Relaxed structures: P63mc GaN(11-20) on P-4m2 AlGaAs2(112) [zincblende (110)]

3 cells of GaN(11-20) on 2 of AlGaAs2(112), with [1-100] along [1-10]; the film is strained by +3.0% and +2.5% in the plane and −1.4% along its normal. The learned potential PET-MAD placed the film on the substrate, for up to three pairs of terminations. DFT then relaxed up to 6 Å on each side of the interface, with the rest of the substrate held and the rest of the film rigid, and the same atoms of each slab alone.

The strained slab of P63mc GaN(11-20) alone (72 Ga and 72 N atoms), relaxed in r2SCAN+rVV10:
144
Lattice="5.6511 0 0 0 16.0131 0 0 0 30.24" pbc="T T F"
N 3.077 0.427 6.541
N 1.267 3.096 6.541
N 3.077 5.765 6.541
N 1.267 8.434 6.541
N 3.077 11.103 6.541
N 1.267 13.771 6.541
Ga 2.905 2.248 6.743
Ga 1.439 4.916 6.743
Ga 2.905 7.585 6.743
Ga 1.439 10.254 6.743
Ga 2.905 12.923 6.743
Ga 1.439 15.592 6.743
N 0.264 0.391 8.048
Ga 0.263 2.38 8.013
N 4.08 3.06 8.048
Ga 4.081 5.049 8.013
N 0.264 5.729 8.048
Ga 0.263 7.718 8.013
N 4.08 8.398 8.048
Ga 4.081 10.387 8.013
N 0.264 11.067 8.048
Ga 0.263 13.056 8.013
N 4.08 13.735 8.048
Ga 4.081 15.724 8.013
N 3.104 0.378 9.634
N 1.24 3.046 9.635
N 3.104 5.716 9.634
N 1.24 8.384 9.635
N 3.104 11.054 9.634
N 1.24 13.722 9.635
Ga 3.102 2.374 9.652
Ga 1.242 5.043 9.652
Ga 3.103 7.712 9.652
Ga 1.242 10.38 9.652
Ga 3.103 13.05 9.652
Ga 1.242 15.718 9.652
N 0.266 0.384 11.199
Ga 0.283 2.377 11.195
N 4.077 3.053 11.2
Ga 4.06 5.046 11.194
N 0.266 5.721 11.199
Ga 0.283 7.715 11.195
N 4.077 8.39 11.2
Ga 4.06 10.384 11.193
N 0.266 11.059 11.199
Ga 0.283 13.052 11.195
N 4.077 13.728 11.2
Ga 4.06 15.722 11.193
N 3.095 0.382 12.762
Ga 3.107 2.376 12.763
N 1.25 3.05 12.763
Ga 1.235 5.045 12.762
N 3.095 5.72 12.762
Ga 3.107 7.714 12.763
N 1.25 8.388 12.763
Ga 1.235 10.383 12.762
N 3.095 11.057 12.762
Ga 3.107 13.052 12.763
N 1.25 13.726 12.763
Ga 1.235 15.72 12.762
N 0.269 0.382 14.331
Ga 0.282 2.376 14.333
N 4.075 3.05 14.333
Ga 4.061 5.045 14.332
N 0.269 5.72 14.331
Ga 0.282 7.714 14.333
N 4.075 8.388 14.333
Ga 4.061 10.383 14.332
N 0.269 11.057 14.331
Ga 0.282 13.052 14.333
N 4.075 13.726 14.333
Ga 4.061 15.72 14.332
N 3.095 0.382 15.901
Ga 3.107 2.376 15.902
N 1.25 3.05 15.902
Ga 1.235 5.045 15.901
N 3.095 5.72 15.901
Ga 3.107 7.714 15.902
N 1.25 8.388 15.902
Ga 1.235 10.383 15.901
N 3.095 11.057 15.901
Ga 3.107 13.052 15.902
N 1.25 13.726 15.902
Ga 1.235 15.72 15.901
N 0.269 0.382 17.47
Ga 0.282 2.376 17.472
N 4.075 3.05 17.472
Ga 4.061 5.045 17.471
N 0.269 5.72 17.47
Ga 0.282 7.714 17.472
N 4.075 8.388 17.472
Ga 4.061 10.383 17.471
N 0.269 11.057 17.47
Ga 0.282 13.052 17.472
N 4.075 13.726 17.472
Ga 4.061 15.72 17.471
N 3.095 0.382 19.04
Ga 3.107 2.376 19.041
N 1.25 3.05 19.041
Ga 1.235 5.045 19.04
N 3.095 5.72 19.04
Ga 3.107 7.714 19.041
N 1.25 8.388 19.041
Ga 1.235 10.383 19.04
N 3.095 11.057 19.04
Ga 3.107 13.052 19.041
N 1.25 13.726 19.041
Ga 1.235 15.72 19.04
N 0.279 0.376 20.609
Ga 0.275 2.371 20.582
N 4.063 3.043 20.609
Ga 4.068 5.039 20.581
N 0.279 5.713 20.609
Ga 0.275 7.709 20.582
N 4.063 8.38 20.609
Ga 4.068 10.377 20.581
N 0.279 11.051 20.609
Ga 0.275 13.047 20.582
N 4.063 13.718 20.609
Ga 4.068 15.714 20.581
N 3.092 0.386 22.192
Ga 3.085 2.376 22.226
N 1.251 3.055 22.193
Ga 1.258 5.045 22.224
N 3.092 5.723 22.192
Ga 3.085 7.714 22.226
N 1.251 8.393 22.193
Ga 1.258 10.383 22.224
N 3.092 11.061 22.192
Ga 3.085 13.051 22.226
N 1.251 13.73 22.193
Ga 1.258 15.72 22.224
Ga 0.075 2.246 23.492
Ga 4.269 4.913 23.49
Ga 0.075 7.583 23.492
Ga 4.269 10.251 23.49
Ga 0.075 12.921 23.492
Ga 4.269 15.589 23.49
N 0.255 0.425 23.7
N 4.088 3.093 23.703
N 0.255 5.763 23.7
N 4.088 8.431 23.703
N 0.255 11.101 23.7
N 4.088 13.768 23.703
